Relaxed structures from a DFT study of a free-standing (100) film of 8 cation layers cut from polar orthorhombic (Pca21) Hf0.5Zr0.5O2; polar axis c, Hf and Zr in alternate planes, bare

They can include metastable forms, forms that only their symmetry keeps from distorting, and reference structures, such as a clean host or a free molecule. Many lattices were held, and may come from another functional. Learned potentials proposed many of the starting structures, and made any amorphous part.

A film (8 Hf, 32 O and 8 Zr atoms), relaxed in r2SCAN+rVV10:
48
Lattice="5.0387 0 0 0 5.0614 0 0 0 34.5" pbc="T T F"
O 2.485 2.428 6.981
O 5.03 0.086 7.151
Zr 1.287 3.733 7.883
Hf 3.726 1.26 8.102
O 4.824 2.809 8.763
O 2.405 4.998 9.029
O 2.416 2.46 9.578
O 4.793 0.367 9.88
Zr 3.728 3.738 10.508
Hf 1.332 1.216 10.804
O 0.322 2.94 11.389
O 2.68 5.006 11.806
O 2.692 2.462 12.151
O 0.307 0.444 12.553
Zr 1.336 3.723 13.143
Hf 3.696 1.195 13.458
O 4.7 2.971 14.005
O 2.348 4.997 14.494
O 2.342 2.449 14.75
O 4.723 0.461 15.2
Zr 3.713 3.712 15.772
Hf 1.358 1.178 16.094
O 0.363 2.975 16.626
O 2.715 4.985 17.139
O 2.715 2.435 17.373
O 0.339 0.451 17.829
Zr 1.345 3.702 18.401
Hf 3.701 1.162 18.723
O 4.702 2.956 19.256
O 2.347 4.972 19.761
O 2.355 2.421 20.021
O 4.734 0.42 20.448
Zr 3.723 3.693 21.038
Hf 1.36 1.143 21.351
O 0.338 2.908 21.907
O 2.707 4.957 22.359
O 2.689 2.4 22.711
O 0.306 0.352 23.061
Zr 1.326 3.685 23.695
Hf 3.726 1.128 23.981
O 4.811 2.78 24.597
O 2.408 4.941 24.93
O 2.447 2.377 25.478
O 4.844 0.181 25.686
Zr 3.766 3.696 26.433
Hf 1.327 1.092 26.548
O 0.069 2.506 27.319
O 2.508 4.899 27.519
